Relaxed point defects in TiMoN2 (Pmmn)

Each is one defect in a periodic cell, named by the atoms that it adds and removes. Nearby atoms may have rearranged, and its site needn't be the most stable one. Unless it was free, the lattice is the bulk crystal's, which may come from another functional.

One N vacancy (Mo16N31Ti16), relaxed in r2SCAN:
63
Lattice="-5.7513 5.4006 4.9749 -5.7513 5.4006 -4.9749 -5.7513 -5.4006 -4.9749" pbc="T T T"
Mo -12.235 1.386 -7.043
Mo -9.332 1.386 -7.043
N -7.911 -2.697 -6.228
N -7.902 0.008 -6.213
N -10.784 0.052 -6.228
N -13.669 2.7 -6.218
N -7.899 2.7 -6.218
Ti -6.472 -1.352 -5.382
Ti -9.348 -1.336 -5.38
Ti -15.111 4.046 -5.373
Ti -6.456 4.046 -5.373
Ti -12.263 4.071 -5.365
Ti -9.304 4.071 -5.365
Ti -7.917 1.356 -4.587
Ti -10.784 1.326 -4.542
N -6.471 -2.709 -3.735
N -9.34 -0.004 -3.727
N -6.48 -0.004 -3.731
N -12.219 2.701 -3.736
N -9.348 2.701 -3.736
N -6.467 2.698 -3.728
N -15.104 5.393 -3.74
N -12.225 5.405 -3.73
N -9.342 5.405 -3.73
N -6.463 5.393 -3.74
Mo -7.901 -1.357 -2.927
Mo -5.032 -1.404 -2.935
Mo -10.784 4.043 -2.944
Mo -13.665 4.056 -2.926
Mo -7.902 4.056 -2.926
Mo -5.032 4.058 -2.925
Mo -6.466 1.339 -2.053
Mo -3.599 1.339 -2.053
Mo -12.225 1.352 -2.053
Mo -9.342 1.352 -2.053
Mo -12.218 6.754 -2.054
Mo -9.349 6.754 -2.054
N -10.784 0.004 -1.25
N -5.032 -0.039 -1.25
N -10.784 2.696 -1.251
N -7.905 2.703 -1.253
N -10.784 5.394 -1.252
N -7.913 0.004 -1.249
N -2.152 0.004 -1.249
N -5.032 2.701 -1.25
N -7.914 5.408 -1.238
N -10.784 8.097 -1.248
Ti -9.344 4.049 -0.407
Ti -6.468 4.064 -0.405
Ti -10.784 1.346 0.405
Ti -5.032 1.346 0.384
Ti -7.906 1.353 0.385
Ti -2.159 1.353 0.385
Ti -10.784 6.738 0.402
Ti -7.899 6.757 0.388
N -9.345 2.692 1.24
N -6.467 2.704 1.235
N -3.598 2.704 1.235
N -9.336 5.396 1.244
N -6.476 5.396 1.248
N -9.349 8.098 1.247
Mo -7.914 4.044 2.047
Mo -5.032 4.053 2.043
